Relaxed structures: I41/amd Sn(100) on Fm-3m Rh2P(100)

5 cells of Sn(100) on 6 of Rh2P(100), with [01-2] along [01-3]; the film is strained by +1.3% and −3.7% in the plane and +1.6% along its normal. The learned potential PET-MAD placed the film on the substrate, for up to three pairs of terminations. DFT then relaxed up to 6 Å on each side of the interface, with the rest of the substrate held and the rest of the film rigid, and the same atoms of each slab alone.

The interface (P30Rh60Sn40), relaxed in r2SCAN+rVV10:
130
Lattice="3.8877 7.7754 0 -7.7754 7.7754 0 0 0 38.4" pbc="T T F"
P -1.943 1.945 7.603
P -5.83 5.833 7.603
P -1.943 5.833 7.603
P 1.945 5.833 7.603
P -5.83 9.72 7.603
P -1.943 9.72 7.603
Rh 0.001 1.944 8.811
Rh -1.942 3.889 8.811
Rh -3.886 5.831 8.811
Rh 0.001 5.831 8.811
Rh -5.83 7.776 8.811
Rh -1.942 7.776 8.811
Rh 1.946 7.776 8.811
Rh -3.886 9.719 8.811
Rh 0.001 9.719 8.811
Rh -5.829 11.664 8.811
Rh -1.942 11.664 8.811
Rh -3.886 13.607 8.811
P 0.001 0 10.196
P -3.887 3.888 10.196
P 0.001 3.888 10.196
P -3.887 7.776 10.196
P 0.001 7.776 10.196
P -3.887 11.663 10.196
Rh 0 1.943 11.558
Rh -1.944 3.887 11.559
Rh 1.943 3.887 11.559
Rh -3.888 5.83 11.558
Rh 0 5.83 11.558
Rh -5.832 7.774 11.559
Rh -1.944 7.774 11.559
Rh 1.943 7.774 11.559
Rh -3.888 9.718 11.558
Rh 0 9.718 11.558
Rh -1.944 11.662 11.559
Rh -3.888 13.606 11.558
P -1.944 1.944 12.921
P -5.831 5.832 12.921
P -1.944 5.832 12.921
P 1.944 5.832 12.921
P -5.832 9.719 12.921
P -1.944 9.719 12.921
Rh 0 1.944 14.296
Rh -1.944 3.888 14.296
Rh 1.944 3.888 14.296
Rh -3.888 5.832 14.296
Rh 0 5.832 14.296
Rh -5.832 7.775 14.296
Rh -1.944 7.775 14.296
Rh 1.944 7.775 14.296
Rh -3.888 9.719 14.296
Rh 0 9.719 14.296
Rh -1.944 11.663 14.296
Rh -3.888 13.607 14.296
P 0.006 3.894 15.667
P -3.882 7.781 15.666
P 0 7.776 15.675
P 3.883 7.771 15.666
P -3.887 11.664 15.675
P -0.005 11.658 15.667
Rh 0.001 1.945 17.006
Rh -1.943 3.889 17.005
Rh -3.886 5.833 17.006
Rh -5.83 7.777 17.005
Rh 1.947 3.893 17.061
Rh 0.004 5.836 17.06
Rh -1.941 7.779 17.062
Rh 1.943 7.775 17.061
Rh -3.883 9.723 17.058
Rh -0.003 9.718 17.059
Rh -1.945 11.661 17.06
Rh -3.89 13.606 17.057
P -1.934 5.844 18.406
P 1.944 5.836 18.431
P -5.822 9.731 18.404
P -1.941 9.72 18.431
P 1.937 9.713 18.404
P -1.95 13.6 18.402
Rh 0.003 1.948 19.691
Rh -1.941 3.891 19.685
Rh -3.886 5.836 19.693
Rh -5.829 7.778 19.686
Rh 1.91 3.89 19.818
Rh -0.005 5.808 19.824
Rh -1.979 7.779 19.822
Rh 1.985 7.78 19.82
Rh -3.892 9.697 19.819
Rh 0.011 9.751 19.823
Rh -1.905 11.668 19.815
Rh -3.879 13.637 19.817
Sn -0.242 3.654 21.646
Sn -3.633 4.133 21.649
Sn -4.127 7.543 21.646
Sn -7.528 8.024 21.647
Sn 1.951 5.833 21.775
Sn -1.94 9.733 21.774
Sn -1.069 6.717 22.049
Sn 1.082 8.85 22.049
Sn -4.963 10.589 22.04
Sn -2.783 12.769 22.037
Sn -0.325 3.386 24.702
Sn -3.538 4.42 24.705
Sn 1.934 6.018 24.745
Sn -4.286 7.538 24.7
Sn -7.356 8.044 24.702
Sn -1.911 9.562 24.746
Sn -1.182 6.399 24.908
Sn 1.205 9.184 24.907
Sn -5.082 10.675 24.918
Sn -2.668 12.683 24.916
Sn -0.405 3.698 27.846
Sn -3.464 4.101 27.847
Sn 1.979 5.657 27.847
Sn -1.183 6.809 27.846
Sn -4.242 7.212 27.847
Sn -7.403 8.364 27.846
Sn 1.201 8.767 27.847
Sn -1.96 9.919 27.846
Sn -5.019 10.322 27.847
Sn -2.738 13.029 27.846
Sn -0.357 3.368 30.813
Sn -3.505 4.44 30.814
Sn 1.938 5.995 30.814
Sn -1.134 6.478 30.813
Sn -4.282 7.551 30.814
Sn -7.355 8.034 30.813
Sn 1.161 9.106 30.814
Sn -1.912 9.589 30.813
Sn -5.06 10.661 30.814
Sn -2.689 12.699 30.813

The strained slab of I41/amd Sn(100) alone (Sn40), relaxed in r2SCAN+rVV10:
40
Lattice="3.8877 7.7754 0 -7.7754 7.7754 0 0 0 22.4" pbc="T T F"
Sn -0.361 3.42 6.699
Sn -3.481 4.385 6.697
Sn 1.962 5.94 6.697
Sn -1.138 6.53 6.699
Sn -4.259 7.495 6.697
Sn -7.358 8.085 6.699
Sn 1.184 9.051 6.697
Sn -1.916 9.641 6.699
Sn -5.036 10.606 6.697
Sn -2.693 12.751 6.699
Sn -0.365 3.555 9.673
Sn -3.48 4.256 9.671
Sn 1.963 5.812 9.671
Sn -1.142 6.665 9.673
Sn -4.257 7.367 9.671
Sn -7.363 8.22 9.673
Sn 1.186 8.922 9.671
Sn -1.92 9.775 9.673
Sn -5.035 10.477 9.671
Sn -2.698 12.886 9.673
Sn -0.398 3.709 12.682
Sn -3.457 4.112 12.683
Sn 1.986 5.668 12.683
Sn -1.175 6.82 12.682
Sn -4.234 7.223 12.683
Sn -7.396 8.375 12.682
Sn 1.208 8.778 12.683
Sn -1.953 9.93 12.682
Sn -5.012 10.333 12.683
Sn -2.731 13.04 12.682
Sn -0.35 3.379 15.649
Sn -3.498 4.451 15.65
Sn 1.945 6.006 15.65
Sn -1.127 6.489 15.649
Sn -4.275 7.562 15.65
Sn -7.348 8.044 15.649
Sn 1.168 9.117 15.65
Sn -1.905 9.6 15.649
Sn -5.053 10.672 15.65
Sn -2.682 12.71 15.649
